Relaxed structures: Pnma GeSe(100) on F-43m YPtSb(110)

5 cells of GeSe(100) on 3 of YPtSb(110), with [001] along [1-10]; the film is strained by +4.1% and +1.6% in the plane and −1.3% along its normal. The learned potential PET-MAD placed the film on the substrate, for up to three pairs of terminations. DFT then relaxed up to 6 Å on each side of the interface, with the rest of the substrate held and the rest of the film rigid, and the same atoms of each slab alone.

The interface (50 Ge, 30 Pt, 30 Sb, 50 Se and 30 Y atoms), relaxed in r2SCAN+rVV10:
190
Lattice="4.6425 0 0 0 19.6965 0 0 0 61.44" pbc="T T F"
Sb 2.32 6.561 6.735
Sb 2.32 13.127 6.735
Sb 2.32 19.692 6.735
Y 2.323 3.272 6.836
Y 2.323 9.838 6.836
Y 2.323 16.403 6.836
Pt 0.002 4.957 7.03
Pt 0.002 11.523 7.03
Pt 0.002 18.088 7.03
Pt 2.319 1.679 9.14
Pt 2.319 8.244 9.14
Pt 2.319 14.81 9.14
Y 0 0.022 9.16
Sb 4.642 3.266 9.165
Y 0 6.588 9.16
Sb 4.642 9.832 9.165
Y 0 13.153 9.16
Sb 4.642 16.397 9.165
Sb 2.321 0 11.477
Y 2.321 3.283 11.477
Pt 0 4.924 11.477
Sb 2.321 6.566 11.477
Y 2.321 9.848 11.477
Pt 0 11.49 11.477
Sb 2.321 13.131 11.477
Y 2.321 16.414 11.477
Pt 0 18.055 11.477
Y 0 0 13.799
Pt 2.321 1.641 13.799
Sb 0 3.283 13.799
Y 0 6.566 13.799
Pt 2.321 8.207 13.799
Sb 0 9.848 13.799
Y 0 13.131 13.799
Pt 2.321 14.772 13.799
Sb 0 16.414 13.799
Sb 2.321 0 16.12
Y 2.321 3.283 16.12
Pt 0 4.924 16.12
Sb 2.321 6.566 16.12
Y 2.321 9.848 16.12
Pt 0 11.49 16.12
Sb 2.321 13.131 16.12
Y 2.321 16.414 16.12
Pt 0 18.055 16.12
Y 0 0 18.441
Pt 2.321 1.641 18.441
Sb 0 3.283 18.441
Y 0 6.566 18.441
Pt 2.321 8.207 18.441
Sb 0 9.848 18.441
Y 0 13.131 18.441
Pt 2.321 14.772 18.441
Sb 0 16.414 18.441
Sb 2.321 0 20.762
Y 2.321 3.283 20.762
Pt 0 4.924 20.762
Sb 2.321 6.566 20.762
Y 2.321 9.848 20.762
Pt 0 11.49 20.762
Sb 2.321 13.131 20.762
Y 2.321 16.414 20.762
Pt 0 18.055 20.762
Y 0 0 23.084
Pt 2.321 1.641 23.084
Sb 0 3.283 23.084
Y 0 6.566 23.084
Pt 2.321 8.207 23.084
Sb 0 9.848 23.084
Y 0 13.131 23.084
Pt 2.321 14.772 23.084
Sb 0 16.414 23.084
Y 2.317 3.26 25.377
Pt 4.633 4.954 25.408
Y 2.311 9.822 25.438
Pt 4.638 11.529 25.395
Y 2.325 16.401 25.364
Pt 0.006 18.098 25.367
Sb 2.331 19.609 25.418
Sb 2.305 6.549 25.477
Sb 2.318 13.098 25.454
Pt 2.301 1.532 27.548
Sb 0.002 16.317 27.53
Sb 0.019 3.138 27.617
Sb 4.602 9.83 27.681
Pt 2.294 14.739 27.67
Pt 2.241 8.117 27.753
Y 4.608 6.47 27.872
Y 0.007 13.007 27.875
Y 0.059 19.456 27.991
Ge 2.59 3.222 29.587
Ge 2.482 15.07 30.097
Ge 2.5 7.692 30.2
Ge 2.073 19.034 30.42
Se 3.828 1.153 30.545
Ge 2.32 11.306 30.453
Se 4.015 5.761 30.55
Se 3.873 17.239 30.636
Se 4.067 13.197 30.768
Se 4.07 9.543 30.894
Se 1.552 3.419 32.54
Se 1.708 7.473 32.683
Se 1.624 15.295 32.657
Se 1.532 19.166 32.848
Se 1.726 11.347 32.948
Ge 0.085 5.445 33
Ge 4.599 1.586 33.085
Ge 4.544 17.162 33.134
Ge 0.053 9.335 33.326
Ge 0.138 13.31 33.28
Ge 3.502 3.449 35.728
Ge 3.502 7.388 35.728
Ge 3.502 11.327 35.728
Ge 3.502 15.267 35.728
Ge 3.502 19.206 35.728
Se 1.836 1.47 36.014
Se 1.836 5.41 36.014
Se 1.836 9.349 36.014
Se 1.836 13.288 36.014
Se 1.836 17.228 36.014
Se 4.157 3.439 38.192
Se 4.157 7.378 38.192
Se 4.157 11.318 38.192
Se 4.157 15.257 38.192
Se 4.157 19.196 38.192
Ge 1.18 1.476 38.48
Ge 1.18 5.416 38.48
Ge 1.18 9.355 38.48
Ge 1.18 13.294 38.48
Ge 1.18 17.233 38.48
Ge 2.319 3.428 41.107
Ge 2.319 7.367 41.107
Ge 2.319 11.306 41.107
Ge 2.319 15.246 41.107
Ge 2.319 19.185 41.107
Se 3.984 1.466 41.394
Se 3.984 5.406 41.394
Se 3.984 9.345 41.394
Se 3.984 13.284 41.394
Se 3.984 17.224 41.394
Se 1.662 3.436 43.571
Se 1.662 7.375 43.571
Se 1.662 11.315 43.571
Se 1.662 15.254 43.571
Se 1.662 19.193 43.571
Ge 4.64 1.457 43.858
Ge 4.64 5.397 43.858
Ge 4.64 9.336 43.858
Ge 4.64 13.275 43.858
Ge 4.64 17.215 43.858
Ge 3.502 3.449 46.486
Ge 3.502 7.388 46.486
Ge 3.502 11.327 46.486
Ge 3.502 15.267 46.486
Ge 3.502 19.206 46.486
Se 1.836 1.47 46.773
Se 1.836 5.41 46.773
Se 1.836 9.349 46.773
Se 1.836 13.288 46.773
Se 1.836 17.228 46.773
Se 4.157 3.439 48.951
Se 4.157 7.378 48.951
Se 4.157 11.318 48.951
Se 4.157 15.257 48.951
Se 4.157 19.196 48.951
Ge 1.18 1.476 49.238
Ge 1.18 5.416 49.238
Ge 1.18 9.355 49.238
Ge 1.18 13.294 49.238
Ge 1.18 17.233 49.238
Ge 2.308 3.442 51.99
Ge 2.308 7.382 51.99
Ge 2.308 11.321 51.99
Ge 2.308 15.26 51.99
Ge 2.308 19.2 51.99
Se 3.987 1.471 52.222
Se 3.987 5.411 52.222
Se 3.987 9.35 52.222
Se 3.987 13.289 52.222
Se 3.987 17.229 52.222
Se 1.656 3.44 54.436
Se 1.656 7.379 54.436
Se 1.656 11.319 54.436
Se 1.656 15.258 54.436
Se 1.656 19.197 54.436
Ge 4.61 1.47 54.662
Ge 4.61 5.409 54.662
Ge 4.61 9.348 54.662
Ge 4.61 13.288 54.662
Ge 4.61 17.227 54.662

The strained slab of Pnma GeSe(100) alone (50 Ge and 50 Se atoms), relaxed in r2SCAN+rVV10:
100
Lattice="4.6425 0 0 0 19.6965 0 0 0 38.4" pbc="T T F"
Ge 2.249 3.409 7.054
Ge 2.249 7.348 7.054
Ge 2.249 11.288 7.054
Ge 2.249 15.227 7.054
Ge 2.248 19.166 7.054
Se 3.934 1.439 7.26
Se 3.935 5.378 7.259
Se 3.934 9.318 7.26
Se 3.935 13.257 7.259
Se 3.935 17.196 7.259
Se 1.623 3.409 9.494
Se 1.623 7.348 9.494
Se 1.624 11.288 9.495
Se 1.623 15.226 9.495
Se 1.624 19.166 9.495
Ge 4.58 1.439 9.719
Ge 4.579 5.379 9.719
Ge 4.58 9.318 9.719
Ge 4.58 13.257 9.718
Ge 4.58 17.196 9.719
Ge 3.466 3.415 12.446
Ge 3.466 7.354 12.446
Ge 3.466 11.293 12.446
Ge 3.466 15.233 12.446
Ge 3.466 19.172 12.446
Se 1.8 1.437 12.733
Se 1.8 5.376 12.733
Se 1.8 9.315 12.733
Se 1.8 13.255 12.733
Se 1.8 17.194 12.733
Se 4.121 3.405 14.911
Se 4.121 7.345 14.911
Se 4.121 11.284 14.911
Se 4.121 15.223 14.911
Se 4.121 19.163 14.911
Ge 1.144 1.442 15.198
Ge 1.144 5.382 15.198
Ge 1.144 9.321 15.198
Ge 1.144 13.26 15.198
Ge 1.144 17.2 15.198
Ge 2.284 3.394 17.825
Ge 2.284 7.333 17.825
Ge 2.284 11.273 17.825
Ge 2.284 15.212 17.825
Ge 2.284 19.151 17.825
Se 3.948 1.433 18.112
Se 3.948 5.372 18.112
Se 3.948 9.311 18.112
Se 3.948 13.251 18.112
Se 3.948 17.19 18.112
Se 1.627 3.402 20.289
Se 1.627 7.342 20.289
Se 1.627 11.281 20.289
Se 1.627 15.22 20.289
Se 1.627 19.16 20.289
Ge 4.605 1.424 20.576
Ge 4.605 5.363 20.576
Ge 4.605 9.302 20.576
Ge 4.605 13.242 20.576
Ge 4.605 17.181 20.576
Ge 3.466 3.415 23.204
Ge 3.466 7.354 23.204
Ge 3.466 11.293 23.204
Ge 3.466 15.233 23.204
Ge 3.466 19.172 23.204
Se 1.8 1.437 23.491
Se 1.8 5.376 23.491
Se 1.8 9.315 23.491
Se 1.8 13.255 23.491
Se 1.8 17.194 23.491
Se 4.121 3.405 25.669
Se 4.121 7.345 25.669
Se 4.121 11.284 25.669
Se 4.121 15.223 25.669
Se 4.121 19.163 25.669
Ge 1.144 1.442 25.956
Ge 1.144 5.382 25.956
Ge 1.144 9.321 25.956
Ge 1.144 13.26 25.956
Ge 1.144 17.2 25.956
Ge 2.272 3.409 28.708
Ge 2.272 7.348 28.708
Ge 2.272 11.287 28.708
Ge 2.272 15.227 28.708
Ge 2.272 19.166 28.708
Se 3.951 1.438 28.94
Se 3.951 5.377 28.94
Se 3.951 9.316 28.94
Se 3.951 13.255 28.94
Se 3.951 17.195 28.94
Se 1.621 3.406 31.154
Se 1.621 7.345 31.154
Se 1.621 11.285 31.154
Se 1.621 15.224 31.154
Se 1.621 19.163 31.154
Ge 4.575 1.436 31.38
Ge 4.575 5.375 31.38
Ge 4.575 9.315 31.38
Ge 4.575 13.254 31.38
Ge 4.575 17.193 31.38
